Relaxed surfaces of ThFe2Co3 (Cmmm)

Miller indices refer to the conventional cell with roughly a = 5.0 Å, b = 8.6 Å, c = 4.0 Å. A slab's termination, or an adsorbate's site, needn't be the most stable one. Unless it was free, the lattice is the bulk crystal's, which may come from another functional.

A (001) slab (9 Co, 6 Fe and 3 Th atoms, net moment 28.1 μB), relaxed in r2SCAN with the first 9 atoms held:
18
Lattice="5.1346 0 0 -2.5673 4.3261 0 0 0 25.592" pbc="T T F"
Th 0 0 6.478
Co 2.567 1.344 6.702
Co 0 2.982 6.702
Fe -1.284 2.163 8.523
Fe 1.284 2.163 8.523
Co 2.567 0 8.597
Th 0 0 10.549
Co 2.567 1.543 10.549
Co 0 2.783 10.549
Fe -1.284 2.163 12.541
Fe 1.284 2.163 12.541
Co 2.567 0 12.551
Th 0 0 14.549
Co 2.567 1.592 14.546
Co 0 2.734 14.546
Co 2.567 0 16.471
Fe -1.284 2.163 16.518
Fe 1.284 2.163 16.518

A (001) slab with O added as an adsorbate (27 Co, 18 Fe, 1 O and 9 Th atoms, net moment 84.3 μB), relaxed in r2SCAN with the first 27 atoms held:
55
Lattice="0 8.6522 0 -7.702 4.3261 0 0 0 25.592" pbc="T T F"
Th 0 0 6.478
Th -2.567 4.326 6.478
Th -5.135 8.652 6.478
Co -5.135 2.982 6.702
Co 0 2.982 6.702
Co -5.135 5.67 6.702
Co 0 5.67 6.702
Co -2.567 7.308 6.702
Co -2.567 9.996 6.702
Fe -3.851 2.163 8.523
Fe -1.284 2.163 8.523
Fe -6.418 6.489 8.523
Fe -3.851 6.489 8.523
Fe -1.284 6.489 8.523
Fe -6.418 10.815 8.523
Co -5.135 4.326 8.597
Co 0 4.326 8.597
Co -2.567 8.652 8.597
Th 0 0 10.549
Co -2.567 1.543 10.549
Co 0 2.783 10.549
Th -2.567 4.326 10.549
Co -5.135 5.87 10.549
Co 0 5.87 10.549
Co -2.567 7.109 10.549
Th -5.135 8.652 10.549
Co -5.135 11.435 10.549
Fe -1.286 2.156 12.542
Co -5.102 4.325 12.537
Fe -6.416 6.482 12.542
Fe -1.285 6.497 12.535
Co -2.6 8.652 12.537
Fe -6.417 10.823 12.535
Co 0 4.324 12.576
Fe -3.852 6.484 12.568
Fe -3.849 10.81 12.568
Co -5.033 2.993 14.545
Co -2.669 7.319 14.545
Co 0 2.49 14.571
Th -2.299 4.322 14.584
Co -5.061 5.681 14.563
Co 0 6.145 14.575
Th -5.403 8.648 14.584
Th 0 8.638 14.56
Co -2.641 10.007 14.563
Co -5.115 4.321 16.518
Fe -3.83 6.476 16.456
Co -2.587 8.648 16.518
Fe -3.872 10.802 16.456
Fe -1.301 2.121 16.612
Co 0 4.453 16.569
Fe -6.401 6.447 16.612
Fe -1.262 6.5 16.588
Fe -6.44 10.826 16.588
O 0 2.958 17.659

A (001) slab with O added as an adsorbate (27 Co, 18 Fe, 1 O and 9 Th atoms, net moment 84.7 μB), relaxed in r2SCAN with the first 27 atoms held:
55
Lattice="0 8.6522 0 -7.702 4.3261 0 0 0 25.592" pbc="T T F"
Fe -3.851 2.163 6.576
Fe -1.284 2.163 6.576
Co -5.135 4.326 6.623
Co 0 4.326 6.623
Fe -6.418 6.489 6.576
Fe -3.851 6.489 6.576
Fe -1.284 6.489 6.576
Co -2.567 8.652 6.623
Fe -6.418 10.815 6.576
Th 0 0 8.543
Co -2.567 1.593 8.547
Co 0 2.733 8.547
Th -2.567 4.326 8.543
Co -5.135 5.919 8.547
Co 0 5.919 8.547
Co -2.567 7.059 8.547
Th -5.135 8.652 8.543
Co -5.135 11.385 8.547
Fe -3.851 2.163 10.549
Fe -1.284 2.163 10.549
Co -5.135 4.326 10.549
Co 0 4.326 10.549
Fe -6.418 6.489 10.549
Fe -3.851 6.489 10.549
Fe -1.284 6.489 10.549
Co -2.567 8.652 10.549
Fe -6.418 10.815 10.549
Co -5.206 2.98 12.534
Co -7.63 9.999 12.534
Co -2.573 1.784 12.576
Th -2.568 4.327 12.565
Co -5.211 5.685 12.553
Co -2.562 6.869 12.576
Co -7.627 7.294 12.553
Th -0.203 8.648 12.552
Th -4.932 8.656 12.552
Fe -6.419 6.49 14.501
Co -2.567 8.653 14.531
Fe -6.418 10.816 14.51
Fe -1.306 2.184 14.597
Co -5.16 4.314 14.556
Fe -3.829 6.469 14.597
Fe -1.256 6.498 14.63
Co -7.676 8.667 14.556
Fe -3.878 10.807 14.63
Co -2.544 7.358 16.426
Co -2.591 9.948 16.426
Co -7.569 10.191 16.427
Co -5.266 11.443 16.427
Co -0.206 3.042 16.453
Co -4.929 5.611 16.454
Th -2.565 4.326 16.614
Th -7.547 4.583 16.821
Th -5.29 8.397 16.821
O -6.417 6.49 17.587

A (001) slab with O added as an adsorbate (27 Co, 18 Fe, 1 O and 9 Th atoms, net moment 83.9 μB), relaxed in r2SCAN with the first 27 atoms held:
55
Lattice="0 8.6522 0 -7.702 4.3261 0 0 0 25.592" pbc="T T F"
Fe -3.851 2.163 6.576
Fe -1.284 2.163 6.576
Co -5.135 4.326 6.623
Co 0 4.326 6.623
Fe -6.418 6.489 6.576
Fe -3.851 6.489 6.576
Fe -1.284 6.489 6.576
Co -2.567 8.652 6.623
Fe -6.418 10.815 6.576
Th 0 0 8.543
Co -2.567 1.593 8.547
Co 0 2.733 8.547
Th -2.567 4.326 8.543
Co -5.135 5.919 8.547
Co 0 5.919 8.547
Co -2.567 7.059 8.547
Th -5.135 8.652 8.543
Co -5.135 11.385 8.547
Fe -3.851 2.163 10.549
Fe -1.284 2.163 10.549
Co -5.135 4.326 10.549
Co 0 4.326 10.549
Fe -6.418 6.489 10.549
Fe -3.851 6.489 10.549
Fe -1.284 6.489 10.549
Co -2.567 8.652 10.549
Fe -6.418 10.815 10.549
Co -5.216 2.961 12.539
Th -2.568 4.326 12.525
Co -5.216 5.691 12.539
Co -7.622 7.287 12.539
Co -7.622 10.017 12.539
Co -2.568 1.815 12.578
Co -2.568 6.837 12.578
Th -4.899 8.652 12.591
Th -0.237 8.652 12.591
Co -5.215 4.326 14.54
Co -7.622 8.652 14.54
Fe -3.868 2.225 14.589
Fe -1.268 2.225 14.59
Fe -3.868 6.427 14.589
Fe -1.268 6.427 14.59
Fe -6.419 6.489 14.58
Co -2.568 8.652 14.554
Fe -6.419 10.815 14.58
Co -5.241 2.998 16.44
Co -5.241 5.654 16.44
Co -7.597 7.325 16.44
Co -7.597 9.98 16.44
Co -2.568 1.886 16.493
Co -2.568 6.766 16.493
Th -4.692 8.652 16.695
Th -0.445 8.652 16.696
Th -2.568 4.326 16.773
O -2.568 8.653 17.592

A (001) slab (27 Co, 18 Fe and 9 Th atoms, net moment 84.1 μB), relaxed in r2SCAN with the first 27 atoms held:
54
Lattice="0 8.6522 0 -7.702 4.3261 0 0 0 25.592" pbc="T T F"
Fe -3.851 2.163 6.576
Fe -1.284 2.163 6.576
Co -5.135 4.326 6.623
Co 0 4.326 6.623
Fe -6.418 6.489 6.576
Fe -3.851 6.489 6.576
Fe -1.284 6.489 6.576
Co -2.567 8.652 6.623
Fe -6.418 10.815 6.576
Th 0 0 8.543
Co -2.567 1.593 8.547
Co 0 2.733 8.547
Th -2.567 4.326 8.543
Co -5.135 5.919 8.547
Co 0 5.919 8.547
Co -2.567 7.059 8.547
Th -5.135 8.652 8.543
Co -5.135 11.385 8.547
Fe -3.851 2.163 10.549
Fe -1.284 2.163 10.549
Co -5.135 4.326 10.549
Co 0 4.326 10.549
Fe -6.418 6.489 10.549
Fe -3.851 6.489 10.549
Fe -1.284 6.489 10.549
Co -2.567 8.652 10.549
Fe -6.418 10.815 10.549
Co -5.217 2.961 12.536
Th -2.568 4.326 12.548
Co -5.217 5.691 12.536
Co -7.621 7.287 12.536
Co -7.621 10.017 12.536
Co -2.568 1.804 12.581
Co -2.568 6.848 12.581
Th -4.897 8.652 12.562
Th -0.239 8.652 12.562
Co -5.205 4.326 14.535
Co -7.633 8.652 14.535
Fe -3.864 2.206 14.593
Fe -1.272 2.206 14.593
Fe -3.864 6.446 14.593
Fe -1.272 6.446 14.593
Fe -6.419 6.489 14.571
Co -2.568 8.652 14.619
Fe -6.419 10.815 14.571
Co -5.229 3.002 16.439
Co -5.229 5.65 16.439
Co -7.608 7.329 16.439
Co -7.608 9.976 16.439
Co -2.568 1.877 16.5
Co -2.568 6.775 16.5
Th -4.875 8.652 16.525
Th -0.262 8.652 16.526
Th -2.568 4.326 16.777
